Relaxed structures: Pnma Ni2Si(001) on F-43m LiAlGe(110)

4 cells of Ni2Si(001) on 3 of LiAlGe(110), with [010] along [1-1-2]; the film is strained by +4.9% and −1.5% in the plane and −0.9% along its normal. The learned potential PET-MAD placed the film on the substrate, for up to three pairs of terminations. DFT then relaxed up to 6 Å on each side of the interface, with the rest of the substrate held and the rest of the film rigid, and the same atoms of each slab alone.

The interface (33 Al, 33 Ge, 33 Li, 64 Ni and 32 Si atoms), relaxed in r2SCAN+rVV10:
195
Lattice="4.2082 5.9513 0 -8.4164 5.9513 0 0 0 50.4" pbc="T T F"
Li -4.209 5.789 7.359
Li -0.001 5.789 7.359
Li -4.209 11.741 7.359
Ge -6.313 7.388 7.58
Ge -2.105 7.388 7.58
Ge 2.103 7.388 7.58
Al -0.001 2.587 8.139
Al -4.209 8.538 8.139
Al 0 8.538 8.139
Al -6.312 6.014 9.724
Al -2.104 6.014 9.724
Al 2.105 6.014 9.724
Li -2.104 3.006 9.824
Li 2.104 3.006 9.824
Ge -4.208 4.513 9.766
Ge 0.001 4.513 9.766
Li -2.104 8.957 9.824
Ge -4.208 10.464 9.766
Al 0 2.965 11.882
Li -4.208 5.945 11.892
Li 0.001 5.945 11.892
Ge -6.312 7.429 11.909
Ge -2.104 7.429 11.909
Ge 2.104 7.429 11.909
Al -4.208 8.917 11.882
Al 0 8.917 11.882
Li -4.208 11.896 11.892
Li -2.104 2.976 13.992
Li 2.104 2.976 13.992
Ge -4.208 4.463 13.992
Ge 0 4.463 13.992
Al -6.312 5.951 13.992
Al -2.104 5.951 13.992
Al 2.104 5.951 13.992
Li -2.104 8.927 13.992
Ge -4.208 10.415 13.992
Li 0 0 16.096
Ge -2.104 1.488 16.096
Al -4.208 2.976 16.096
Al 0 2.976 16.096
Li -4.208 5.951 16.096
Li 0 5.951 16.096
Ge -6.312 7.439 16.096
Ge -2.104 7.439 16.096
Al -4.208 8.927 16.096
Li -2.104 2.976 18.2
Li 2.104 2.976 18.2
Ge -4.208 4.463 18.2
Ge 0 4.463 18.2
Al -6.312 5.951 18.2
Al -2.104 5.951 18.2
Al 2.104 5.951 18.2
Li -2.104 8.927 18.2
Ge -4.208 10.415 18.2
Li 0 0 20.304
Ge -2.104 1.488 20.304
Al -4.208 2.976 20.304
Al 0 2.976 20.304
Li -4.208 5.951 20.304
Li 0 5.951 20.304
Ge -6.312 7.439 20.304
Ge -2.104 7.439 20.304
Al -4.208 8.927 20.304
Li -2.104 2.976 22.408
Li 2.104 2.976 22.408
Ge -4.208 4.463 22.408
Ge 0 4.463 22.408
Al -6.312 5.951 22.408
Al -2.104 5.951 22.408
Al 2.104 5.951 22.408
Li -2.104 8.927 22.408
Ge -4.208 10.415 22.408
Al -0.041 2.947 24.488
Al -4.179 3.035 24.52
Li -0.027 5.93 24.474
Li -4.153 5.991 24.516
Ge -6.314 7.423 24.51
Ge 2.074 7.403 24.466
Ge -2.056 7.509 24.519
Li -4.213 11.891 24.535
Al -4.187 8.923 24.556
Li -2.161 2.915 26.502
Al 2.099 5.815 26.492
Ge -0.049 4.412 26.595
Al -6.34 5.96 26.625
Al -1.972 6.038 26.578
Li -6.333 8.881 26.554
Ge -4.106 4.596 26.679
Ge -4.189 10.391 26.669
Li -1.991 8.955 26.767
Al -0.139 2.53 28.331
Li -4.026 6.585 28.415
Ge 1.915 7.138 28.526
Ge -6.385 7.403 28.757
Al -3.509 3.385 28.898
Al -5.003 9.487 28.894
Ge -1.527 7.579 28.971
Li -6.972 4.958 29.361
Li -0.78 5.062 29.355
Ni -0.619 0.739 30.221
Ni 1.282 3.378 30.2
Ni -0.952 9.327 30.519
Si 1.589 5.628 30.609
Ni -2.818 6.53 30.592
Si -0.913 2.898 30.782
Si -4.858 5.616 30.845
Si -3.117 8.763 30.763
Ni -2.754 4.11 31.12
Ni -0.348 6.941 31.066
Ni -6.731 6.986 31.101
Ni -4.865 10.179 31.097
Ni -0.04 4.597 31.953
Ni 1.94 7.513 31.998
Ni -2.375 10.586 32.031
Ni -4.507 7.579 32.076
Si -6.296 8.906 32.344
Si -8.368 5.975 32.353
Si 0.118 8.786 32.43
Si -1.855 5.825 32.456
Ni 0.006 2.251 32.931
Ni -2.104 8.157 32.897
Ni -4.146 5.198 33.016
Ni 2.15 5.214 33.013
Ni -6.306 6.683 33.642
Ni -4.201 9.672 33.632
Ni -2.077 3.712 33.662
Ni 0.043 6.702 33.673
Si -2.007 1.449 34.243
Si -6.245 4.42 34.226
Si 0.079 4.427 34.219
Si -4.133 7.411 34.251
Ni -0.163 0.145 34.603
Ni -4.396 3.125 34.619
Ni 1.933 3.112 34.594
Ni -2.276 6.106 34.625
Ni -0.494 2.616 35.46
Ni -4.72 5.586 35.463
Ni 1.605 5.579 35.468
Ni -2.61 8.566 35.456
Si -2.847 4.269 35.824
Si -7.055 7.245 35.824
Si -0.743 7.245 35.824
Si -4.951 10.22 35.824
Ni -2.806 2.014 36.416
Ni -7.014 4.99 36.416
Ni -0.702 4.99 36.416
Ni -4.91 7.965 36.416
Ni -0.701 0.523 37.103
Ni -4.909 3.499 37.103
Ni 1.403 3.499 37.103
Ni -2.805 6.474 37.103
Si -0.741 2.779 37.697
Si -4.949 5.754 37.697
Si 1.363 5.754 37.697
Si -2.845 8.73 37.697
Ni -2.605 4.115 38.067
Ni -6.813 7.09 38.067
Ni -0.501 7.09 38.067
Ni -4.709 10.066 38.067
Ni -2.299 1.656 38.899
Ni -6.507 4.631 38.899
Ni -0.195 4.631 38.899
Ni -4.403 7.607 38.899
Si -4.145 2.968 39.313
Si -8.353 5.943 39.313
Si -2.041 5.943 39.313
Si -6.249 8.919 39.313
Ni 0.004 2.264 39.867
Ni -4.205 5.239 39.867
Ni 2.108 5.239 39.867
Ni -2.101 8.215 39.867
Ni -2.111 3.759 40.531
Ni -6.319 6.735 40.531
Ni -0.007 6.735 40.531
Ni -4.215 9.71 40.531
Si -2.01 1.454 41.108
Si -6.218 4.429 41.108
Si 0.094 4.43 41.108
Si -4.114 7.405 41.108
Ni -0.223 0.189 41.567
Ni -4.431 3.164 41.567
Ni 1.881 3.164 41.567
Ni -2.327 6.14 41.567
Ni -0.491 2.61 42.368
Ni -4.699 5.586 42.368
Ni 1.613 5.586 42.368
Ni -2.595 8.561 42.368
Si -2.825 4.259 42.778
Si -7.033 7.235 42.778
Si -0.721 7.235 42.778
Si -4.929 10.21 42.778
Ni -2.836 2.035 43.074
Ni -7.044 5.01 43.074
Ni -0.732 5.01 43.074
Ni -4.94 7.986 43.074

The strained slab of Pnma Ni2Si(001) alone (64 Ni and 32 Si atoms), relaxed in r2SCAN+rVV10:
96
Lattice="4.2082 5.9513 0 -8.4164 5.9513 0 0 0 25.92" pbc="T T F"
Ni -4.772 3.623 6.641
Ni 1.54 3.622 6.639
Ni -2.871 6.311 6.64
Ni 3.442 6.312 6.638
Si -0.484 2.607 6.934
Si -5.03 5.821 6.915
Si 1.283 5.821 6.914
Si -2.588 8.559 6.934
Ni -2.411 3.97 7.36
Ni -6.846 7.106 7.359
Ni -0.533 7.105 7.359
Ni -4.516 9.922 7.359
Ni -2.245 1.642 8.157
Ni -6.475 4.59 8.157
Ni -0.162 4.589 8.157
Ni -4.35 7.594 8.157
Si -4.041 2.921 8.601
Si -8.279 5.857 8.6
Si -1.966 5.857 8.601
Si -6.146 8.873 8.6
Ni -4.159 5.205 9.133
Ni 2.153 5.205 9.134
Ni 0.046 2.233 9.215
Ni -2.058 8.184 9.215
Ni -6.251 6.685 9.844
Ni 0.061 6.685 9.844
Ni -2.043 3.71 9.875
Ni -4.148 9.661 9.875
Si -1.979 1.428 10.402
Si -6.183 4.41 10.402
Si 0.13 4.41 10.402
Si -4.084 7.38 10.402
Ni -0.13 0.124 10.811
Ni -4.338 3.1 10.811
Ni 1.974 3.1 10.811
Ni -2.235 6.075 10.811
Ni -0.457 2.588 11.668
Ni -4.666 5.565 11.651
Ni 1.646 5.565 11.652
Ni -2.561 8.54 11.668
Si -2.801 4.244 12.021
Si -7.009 7.22 12.021
Si -0.696 7.22 12.021
Si -4.905 10.195 12.021
Ni -2.76 1.989 12.614
Ni -6.968 4.965 12.614
Ni -0.656 4.965 12.614
Ni -4.864 7.94 12.614
Ni -0.655 0.498 13.301
Ni -4.863 3.474 13.301
Ni 1.449 3.474 13.301
Ni -2.759 6.45 13.301
Si -0.695 2.754 13.894
Si -4.903 5.729 13.894
Si 1.409 5.73 13.894
Si -2.799 8.705 13.894
Ni -2.559 4.09 14.264
Ni -6.767 7.066 14.264
Ni -0.455 7.066 14.264
Ni -4.663 10.041 14.264
Ni -2.253 1.631 15.097
Ni -6.461 4.607 15.097
Ni -0.149 4.607 15.097
Ni -4.357 7.582 15.097
Si -4.099 2.943 15.511
Si -8.307 5.918 15.511
Si -1.995 5.918 15.511
Si -6.203 8.894 15.511
Ni 0.05 2.239 16.064
Ni -4.159 5.214 16.064
Ni 2.154 5.214 16.064
Ni -2.055 8.19 16.064
Ni -2.065 3.734 16.728
Ni -6.273 6.71 16.728
Ni 0.039 6.71 16.728
Ni -4.169 9.686 16.728
Si -1.964 1.429 17.306
Si -6.172 4.405 17.306
Si 0.14 4.405 17.306
Si -4.068 7.38 17.306
Ni -0.177 0.164 17.765
Ni -4.385 3.139 17.765
Ni 1.927 3.139 17.765
Ni -2.281 6.115 17.765
Ni -0.445 2.585 18.565
Ni -4.653 5.561 18.565
Ni 1.659 5.561 18.565
Ni -2.549 8.537 18.565
Si -2.779 4.234 18.976
Si -6.987 7.21 18.976
Si -0.675 7.21 18.976
Si -4.883 10.185 18.976
Ni -2.79 2.01 19.271
Ni -6.998 4.986 19.271
Ni -0.686 4.986 19.271
Ni -4.894 7.961 19.271

The interface (33 Al, 33 Ge, 33 Li, 64 Ni and 32 Si atoms), relaxed in r2SCAN+rVV10:
195
Lattice="4.2082 5.9513 0 -8.4164 5.9513 0 0 0 50.4" pbc="T T F"
Li -4.209 5.789 7.321
Li -0.001 5.789 7.321
Li -4.209 11.741 7.321
Ge -6.313 7.388 7.542
Ge -2.105 7.388 7.542
Ge 2.103 7.388 7.542
Al -0.001 2.587 8.102
Al -4.209 8.538 8.102
Al 0 8.538 8.102
Ge -4.208 4.513 9.728
Ge 0.001 4.513 9.728
Al -6.312 6.014 9.687
Al -2.104 6.014 9.687
Al 2.105 6.014 9.687
Ge -4.208 10.464 9.728
Li -2.104 3.006 9.787
Li 2.104 3.006 9.787
Li -2.104 8.957 9.787
Al 0 2.965 11.844
Al -4.208 8.917 11.844
Al 0 8.917 11.844
Li -4.208 5.945 11.854
Li 0.001 5.945 11.854
Ge -6.312 7.429 11.872
Ge -2.104 7.429 11.872
Ge 2.104 7.429 11.872
Li -4.208 11.896 11.854
Li -2.104 2.976 13.954
Li 2.104 2.976 13.954
Ge -4.208 4.463 13.954
Ge 0 4.463 13.954
Al -6.312 5.951 13.954
Al -2.104 5.951 13.954
Al 2.104 5.951 13.954
Li -2.104 8.927 13.954
Ge -4.208 10.415 13.954
Li 0 0 16.058
Ge -2.104 1.488 16.058
Al -4.208 2.976 16.058
Al 0 2.976 16.058
Li -4.208 5.951 16.058
Li 0 5.951 16.058
Ge -6.312 7.439 16.058
Ge -2.104 7.439 16.058
Al -4.208 8.927 16.058
Li -2.104 2.976 18.163
Li 2.104 2.976 18.163
Ge -4.208 4.463 18.163
Ge 0 4.463 18.163
Al -6.312 5.951 18.163
Al -2.104 5.951 18.163
Al 2.104 5.951 18.163
Li -2.104 8.927 18.163
Ge -4.208 10.415 18.163
Li 0 0 20.267
Ge -2.104 1.488 20.267
Al -4.208 2.976 20.267
Al 0 2.976 20.267
Li -4.208 5.951 20.267
Li 0 5.951 20.267
Ge -6.312 7.439 20.267
Ge -2.104 7.439 20.267
Al -4.208 8.927 20.267
Li -2.104 2.976 22.371
Li 2.104 2.976 22.371
Ge -4.208 4.463 22.371
Ge 0 4.463 22.371
Al -6.312 5.951 22.371
Al -2.104 5.951 22.371
Al 2.104 5.951 22.371
Li -2.104 8.927 22.371
Ge -4.208 10.415 22.371
Li 4.173 5.969 24.418
Ge -6.319 7.425 24.407
Al -4.207 8.894 24.424
Ge -2.065 1.53 24.545
Al -4.148 2.955 24.5
Al -0.006 3.013 24.52
Li -4.186 5.946 24.483
Li 0.094 5.95 24.5
Ge -2.065 7.418 24.471
Al -6.301 5.835 26.38
Li -6.321 8.864 26.449
Li -2.081 8.888 26.527
Ge -4.212 10.388 26.458
Ge -4.163 4.403 26.598
Al -2.053 5.935 26.56
Ge 0.118 4.52 26.692
Al 2.192 5.989 26.661
Li -1.95 2.947 27.158
Ge -6.146 7.183 28.421
Al -4.35 8.848 28.439
Li -3.92 6.005 28.574
Ge -2.079 7.502 28.761
Li -3.735 11.43 28.883
Al 0.892 3.389 28.987
Al -5.038 3.689 28.962
Li -1.067 5.16 29.085
Ge 2.344 7.091 29.089
Ni -1.086 2.913 30.302
Ni 1.168 5.555 30.255
Ni -5.561 5.666 30.281
Ni -2.983 9.225 30.263
Si -2.909 4.197 30.61
Si -0.455 7.083 30.634
Si -5.098 10.101 30.623
Si -7.141 7.207 30.705
Ni -2.782 6.507 31.057
Ni 3.398 6.433 31.194
Ni -0.711 9.347 31.321
Ni 1.261 3.405 31.391
Ni -0.826 4.966 31.852
Ni -5.042 7.937 31.955
Ni 1.315 7.958 31.979
Ni -2.976 10.954 32.026
Si -4.923 5.668 32.426
Si -2.847 8.63 32.431
Si -0.778 2.715 32.532
Si 1.302 5.696 32.512
Ni -3.065 4.392 32.875
Ni -7.356 7.34 32.945
Ni -0.968 7.303 32.859
Ni -5.251 10.337 32.888
Ni -3.393 6.811 33.685
Ni 2.859 6.823 33.733
Ni -1.341 9.815 33.726
Ni 0.732 3.886 33.769
Si -1.534 5.499 34.094
Si -5.813 8.515 34.099
Si 0.501 8.526 34.101
Si -3.709 11.467 34.138
Ni -3.638 9.184 34.646
Ni -1.551 3.248 34.704
Ni -5.719 6.238 34.654
Ni 0.577 6.258 34.706
Ni 0.563 1.781 35.412
Ni -3.64 4.758 35.379
Ni 2.674 4.75 35.395
Ni -1.536 7.727 35.374
Si 0.537 4.038 35.966
Si -3.671 7.013 35.966
Si 2.641 7.013 35.966
Si -1.567 9.989 35.966
Ni -1.343 5.349 36.338
Ni -5.551 8.325 36.338
Ni 0.761 8.325 36.338
Ni -3.447 11.3 36.338
Ni -1.041 2.907 37.191
Ni -5.25 5.883 37.191
Ni 1.063 5.883 37.191
Ni -3.146 8.859 37.191
Si -2.922 4.219 37.562
Si -7.13 7.195 37.562
Si -0.817 7.195 37.562
Si -5.026 10.171 37.562
Ni 1.251 3.506 38.154
Ni -2.957 6.481 38.154
Ni 3.355 6.481 38.154
Ni -0.853 9.457 38.154
Ni -0.852 4.995 38.81
Ni -5.061 7.97 38.81
Ni 1.252 7.97 38.81
Ni -2.957 10.946 38.81
Si -0.831 2.745 39.452
Si -5.04 5.721 39.452
Si 1.273 5.721 39.452
Si -2.935 8.697 39.452
Ni -3.149 4.384 39.785
Ni -7.357 7.36 39.785
Ni -1.045 7.36 39.785
Ni -5.253 10.335 39.785
Ni 0.74 3.867 40.622
Ni -3.468 6.843 40.622
Ni 2.844 6.843 40.622
Ni -1.364 9.818 40.622
Si -1.567 5.496 40.981
Si -5.775 8.471 40.981
Si 0.537 8.471 40.981
Si -3.671 11.447 40.981
Ni -1.514 3.228 41.743
Ni -5.722 6.203 41.743
Ni 0.591 6.203 41.743
Ni -3.618 9.179 41.743
Ni 0.537 1.778 42.207
Ni -3.671 4.754 42.207
Ni 2.641 4.754 42.207
Ni -1.567 7.729 42.207
Si 0.523 4.018 42.893
Si -3.685 6.993 42.893
Si 2.627 6.993 42.893
Si -1.581 9.969 42.893
Ni -1.386 5.37 43.116
Ni -5.594 8.346 43.116
Ni 0.718 8.346 43.116
Ni -3.49 11.322 43.116

The strained slab of Pnma Ni2Si(001) alone (64 Ni and 32 Si atoms), relaxed in r2SCAN+rVV10:
96
Lattice="4.2082 5.9513 0 -8.4164 5.9513 0 0 0 25.92" pbc="T T F"
Ni -0.964 2.854 6.599
Ni -5.149 5.814 6.599
Ni 1.164 5.813 6.599
Ni -3.068 8.805 6.599
Si -2.857 4.193 6.85
Si -7.043 7.153 6.855
Si -0.731 7.153 6.854
Si -4.961 10.144 6.85
Ni 1.333 3.451 7.479
Ni -2.865 6.441 7.479
Ni 3.447 6.441 7.479
Ni -0.771 9.402 7.479
Ni -0.818 4.982 7.987
Ni -5.025 7.958 7.988
Ni 1.286 7.959 7.985
Ni -2.922 10.934 7.987
Si -0.737 2.694 8.731
Si -4.949 5.671 8.734
Si 1.363 5.673 8.734
Si -2.84 8.645 8.731
Ni -3.051 4.33 9.112
Ni -7.257 7.304 9.114
Ni -0.944 7.303 9.114
Ni -5.156 10.282 9.112
Ni 0.844 3.808 9.922
Ni -3.364 6.783 9.922
Ni 2.947 6.783 9.922
Ni -1.259 9.759 9.922
Si -1.49 5.456 10.287
Si -5.697 8.433 10.287
Si 0.616 8.432 10.287
Si -3.594 11.408 10.287
Ni -1.461 3.204 10.891
Ni -5.67 6.18 10.893
Ni 0.642 6.18 10.894
Ni -3.566 9.155 10.89
Ni 0.641 1.72 11.589
Ni -3.567 4.696 11.589
Ni 2.745 4.696 11.589
Ni -1.464 7.671 11.589
Si 0.616 3.974 12.164
Si -3.592 6.95 12.164
Si 2.72 6.95 12.164
Si -1.488 9.925 12.164
Ni -1.264 5.286 12.536
Ni -5.472 8.261 12.536
Ni 0.84 8.261 12.536
Ni -3.368 11.237 12.536
Ni -0.962 2.844 13.389
Ni -5.17 5.819 13.389
Ni 1.142 5.82 13.389
Ni -3.066 8.795 13.389
Si -2.842 4.156 13.76
Si -7.051 7.131 13.76
Si -0.738 7.131 13.76
Si -4.947 10.107 13.76
Ni 1.33 3.442 14.352
Ni -2.878 6.418 14.352
Ni 3.434 6.418 14.352
Ni -0.774 9.394 14.352
Ni -0.773 4.931 15.008
Ni -4.982 7.907 15.008
Ni 1.331 7.907 15.008
Ni -2.877 10.882 15.008
Si -0.752 2.682 15.65
Si -4.96 5.658 15.65
Si 1.352 5.658 15.65
Si -2.856 8.633 15.65
Ni -3.07 4.321 15.983
Ni -7.278 7.296 15.983
Ni -0.966 7.296 15.983
Ni -5.174 10.272 15.983
Ni 0.819 3.804 16.82
Ni -3.389 6.779 16.82
Ni 2.923 6.779 16.82
Ni -1.285 9.755 16.82
Si -1.488 5.432 17.179
Si -5.696 8.408 17.179
Si 0.616 8.408 17.179
Si -3.592 11.384 17.179
Ni -1.434 3.164 17.941
Ni -5.643 6.14 17.941
Ni 0.67 6.14 17.941
Ni -3.538 9.116 17.941
Ni 0.617 1.715 18.405
Ni -3.592 4.69 18.405
Ni 2.721 4.69 18.405
Ni -1.488 7.666 18.405
Si 0.602 3.954 19.091
Si -3.606 6.93 19.091
Si 2.706 6.93 19.091
Si -1.502 9.905 19.091
Ni -1.307 5.307 19.314
Ni -5.515 8.282 19.314
Ni 0.797 8.282 19.314
Ni -3.411 11.258 19.314

The interface (33 Al, 33 Ge, 33 Li, 64 Ni and 32 Si atoms), relaxed in r2SCAN+rVV10:
195
Lattice="4.2082 5.9513 0 -8.4164 5.9513 0 0 0 50.4" pbc="T T F"
Li -4.209 5.789 7.232
Li -0.001 5.789 7.232
Li -4.209 11.741 7.232
Ge -6.313 7.388 7.453
Ge -2.105 7.388 7.453
Ge 2.103 7.388 7.453
Al -0.001 2.587 8.012
Al -4.209 8.538 8.012
Al 0 8.538 8.012
Ge -4.208 4.513 9.639
Ge 0.001 4.513 9.639
Al -6.312 6.014 9.597
Al -2.104 6.014 9.597
Al 2.105 6.014 9.597
Ge -4.208 10.464 9.639
Li -2.104 3.006 9.697
Li 2.104 3.006 9.697
Li -2.104 8.957 9.697
Al 0 2.965 11.755
Li -4.208 5.945 11.765
Li 0.001 5.945 11.765
Ge -6.312 7.429 11.782
Ge -2.104 7.429 11.782
Ge 2.104 7.429 11.782
Al -4.208 8.917 11.755
Al 0 8.917 11.755
Li -4.208 11.896 11.765
Li -2.104 2.976 13.865
Li 2.104 2.976 13.865
Ge -4.208 4.463 13.865
Ge 0 4.463 13.865
Al -6.312 5.951 13.865
Al -2.104 5.951 13.865
Al 2.104 5.951 13.865
Li -2.104 8.927 13.865
Ge -4.208 10.415 13.865
Li 0 0 15.969
Ge -2.104 1.488 15.969
Al -4.208 2.976 15.969
Al 0 2.976 15.969
Li -4.208 5.951 15.969
Li 0 5.951 15.969
Ge -6.312 7.439 15.969
Ge -2.104 7.439 15.969
Al -4.208 8.927 15.969
Li -2.104 2.976 18.073
Li 2.104 2.976 18.073
Ge -4.208 4.463 18.073
Ge 0 4.463 18.073
Al -6.312 5.951 18.073
Al -2.104 5.951 18.073
Al 2.104 5.951 18.073
Li -2.104 8.927 18.073
Ge -4.208 10.415 18.073
Li 0 0 20.177
Ge -2.104 1.488 20.177
Al -4.208 2.976 20.177
Al 0 2.976 20.177
Li -4.208 5.951 20.177
Li 0 5.951 20.177
Ge -6.312 7.439 20.177
Ge -2.104 7.439 20.177
Al -4.208 8.927 20.177
Li -2.104 2.976 22.281
Li 2.104 2.976 22.281
Ge -4.208 4.463 22.281
Ge 0 4.463 22.281
Al -6.312 5.951 22.281
Al -2.104 5.951 22.281
Al 2.104 5.951 22.281
Li -2.104 8.927 22.281
Ge -4.208 10.415 22.281
Li -0.042 0.029 24.326
Ge -6.337 7.425 24.343
Ge -2.108 1.519 24.369
Al -4.177 3.003 24.39
Al -0.012 2.997 24.436
Li 0.029 5.932 24.431
Li -4.185 5.988 24.37
Ge -2.068 7.453 24.384
Al -4.229 8.91 24.357
Al -6.342 5.859 26.357
Al 2.086 5.983 26.439
Li -6.368 8.84 26.39
Li -2.093 9.048 26.405
Ge -4.276 10.442 26.378
Ge -4.165 4.524 26.463
Al -2.08 6.002 26.484
Li -2.089 2.974 26.55
Ge 0.051 4.469 26.701
Al -4.522 8.996 28.384
Ge -6.271 7.099 28.476
Ge 1.606 7.363 28.549
Ge -2.053 7.715 28.473
Li -3.884 6.016 28.586
Al -4.298 3.255 28.736
Li 3.889 5.938 28.795
Al 1.089 3.412 29.021
Li -1.272 5.1 29.201
Si -1.138 2.383 30.283
Si 1.296 5.759 30.332
Si -5.478 5.852 30.439
Si -3.381 8.649 30.499
Ni -5.374 10.087 30.521
Ni 0.927 1.354 30.607
Ni -3.651 4.439 30.73
Ni -1.479 7.344 30.735
Ni 0.29 3.915 31.228
Ni -1.747 9.835 31.49
Ni 2.95 6.517 31.638
Ni -3.728 6.729 31.631
Si -3.649 11.193 31.573
Si -1.844 5.38 31.808
Si -6.179 8.518 31.924
Si 0.097 8.502 31.873
Ni -1.934 3.125 32.319
Ni 0.267 6.246 32.339
Ni -6.069 6.289 32.574
Ni -4.046 9.137 32.579
Ni 0.26 1.873 33.119
Ni 2.22 4.637 33.105
Ni -4.054 4.678 33.228
Ni -1.877 7.746 33.206
Si 0.071 4.075 33.599
Si 2.325 6.941 33.739
Si -4.047 6.985 33.812
Si -2.031 10.023 33.753
Ni -3.93 11.373 33.949
Ni -1.755 5.354 34.073
Ni 0.464 8.251 34.092
Ni -5.912 8.315 34.151
Ni -1.354 2.874 34.915
Ni 0.726 5.813 34.917
Ni -5.629 5.855 34.988
Ni -3.503 8.851 34.989
Si -3.21 4.144 35.341
Si -1.096 7.14 35.334
Si -7.483 7.164 35.298
Si -5.357 10.172 35.297
Ni 0.927 3.469 35.905
Ni -3.282 6.444 35.905
Ni 3.031 6.444 35.905
Ni -1.177 9.42 35.905
Ni -1.18 4.956 36.588
Ni -5.388 7.931 36.588
Ni 0.924 7.931 36.588
Ni -3.284 10.907 36.588
Si -1.142 2.693 37.183
Si -5.351 5.669 37.183
Si 0.962 5.669 37.183
Si -3.247 8.644 37.183
Ni 0.737 1.381 37.555
Ni -3.471 4.357 37.555
Ni 2.841 4.357 37.555
Ni -1.367 7.333 37.555
Ni 0.428 3.82 38.39
Ni -3.781 6.796 38.39
Ni 2.532 6.796 38.39
Ni -1.677 9.771 38.39
Si -1.925 5.494 38.769
Si -6.133 8.469 38.769
Si 0.179 8.469 38.769
Si -4.029 11.445 38.769
Ni -1.857 3.208 39.353
Ni -6.066 6.184 39.353
Ni 0.247 6.184 39.353
Ni -3.961 9.16 39.353
Ni 0.245 1.723 40.061
Ni -3.963 4.698 40.061
Ni 2.349 4.698 40.061
Ni -1.859 7.674 40.061
Si 0.165 4.013 40.613
Si -4.044 6.988 40.613
Si 2.269 6.988 40.613
Si -1.94 9.964 40.613
Ni -1.664 5.303 40.954
Ni -5.872 8.279 40.954
Ni 0.44 8.279 40.954
Ni -3.768 11.255 40.954
Ni -1.331 2.838 41.873
Ni -5.539 5.814 41.873
Ni 0.773 5.814 41.873
Ni -3.435 8.789 41.873
Si -3.174 4.141 42.435
Si -7.382 7.117 42.435
Si -1.07 7.117 42.435
Si -5.278 10.092 42.435
Ni 0.978 3.437 42.615
Ni -3.23 6.412 42.615
Ni 3.083 6.412 42.615
Ni -1.126 9.388 42.615
Ni -1.107 4.911 43.199
Ni -5.315 7.886 43.199
Ni 0.997 7.886 43.199
Ni -3.211 10.862 43.199

The strained slab of Pnma Ni2Si(001) alone (64 Ni and 32 Si atoms), relaxed in r2SCAN+rVV10:
96
Lattice="4.2082 5.9513 0 -8.4164 5.9513 0 0 0 25.92" pbc="T T F"
Si -1.403 2.915 6.527
Si -5.206 5.605 6.513
Si 0.701 5.891 6.527
Si -3.103 8.58 6.513
Ni -3.329 4.277 6.832
Ni -1.225 7.253 6.832
Ni 0.482 1.583 6.955
Ni 2.586 4.558 6.954
Ni -3.649 6.735 7.627
Ni -1.547 9.712 7.625
Ni 0.297 3.945 7.676
Ni 2.401 6.921 7.676
Si -1.806 5.432 7.974
Si 0.296 8.409 7.976
Si -6.226 8.558 7.987
Si -4.122 11.533 7.986
Ni -6.144 6.268 8.494
Ni -4.04 9.243 8.494
Ni -1.899 3.265 8.763
Ni 0.206 6.242 8.763
Ni -4.025 4.768 9.288
Ni -1.92 7.745 9.288
Ni 0.17 1.803 9.414
Ni 2.274 4.778 9.414
Si -4.061 7.026 9.833
Si -1.958 10.003 9.832
Si 0.1 4.084 9.933
Si 2.205 7.059 9.933
Ni -5.908 8.332 10.236
Ni -3.805 11.309 10.236
Ni -1.777 5.411 10.258
Ni 0.329 8.386 10.259
Ni -5.587 5.873 11.086
Ni -3.483 8.849 11.086
Ni -1.434 2.937 11.17
Ni 0.67 5.913 11.17
Si -3.286 4.247 11.48
Si -7.424 7.173 11.507
Si -1.182 7.223 11.48
Si -5.32 10.148 11.507
Ni 0.898 3.521 12.076
Ni -3.31 6.497 12.076
Ni 3.002 6.497 12.076
Ni -1.206 9.472 12.076
Ni -1.208 5.008 12.759
Ni -5.417 7.984 12.759
Ni 0.896 7.984 12.759
Ni -3.312 10.959 12.759
Si -1.171 2.745 13.354
Si -5.379 5.721 13.354
Si 0.933 5.721 13.354
Si -3.275 8.697 13.354
Ni 0.709 1.434 13.726
Ni -3.499 4.409 13.726
Ni 2.813 4.409 13.726
Ni -1.395 7.385 13.726
Ni 0.399 3.873 14.561
Ni -3.809 6.848 14.561
Ni 2.503 6.848 14.561
Ni -1.705 9.824 14.561
Si -1.954 5.546 14.941
Si -6.162 8.522 14.941
Si 0.15 8.522 14.941
Si -4.058 11.497 14.941
Ni -1.886 3.261 15.524
Ni -6.094 6.236 15.524
Ni 0.218 6.236 15.524
Ni -3.99 9.212 15.524
Ni 0.217 1.775 16.233
Ni -3.991 4.751 16.233
Ni 2.321 4.751 16.233
Ni -1.887 7.726 16.233
Si 0.136 4.065 16.784
Si -4.072 7.04 16.784
Si 2.24 7.04 16.784
Si -1.968 10.016 16.784
Ni -1.693 5.356 17.125
Ni -5.901 8.331 17.125
Ni 0.411 8.331 17.125
Ni -3.797 11.307 17.125
Ni -1.36 2.89 18.044
Ni -5.568 5.866 18.044
Ni 0.744 5.866 18.044
Ni -3.464 8.842 18.044
Si -3.203 4.193 18.606
Si -7.411 7.169 18.606
Si -1.098 7.169 18.606
Si -5.307 10.145 18.606
Ni 0.95 3.489 18.786
Ni -3.258 6.465 18.786
Ni 3.054 6.465 18.786
Ni -1.154 9.44 18.786
Ni -1.135 4.963 19.37
Ni -5.343 7.939 19.37
Ni 0.969 7.939 19.37
Ni -3.239 10.914 19.37
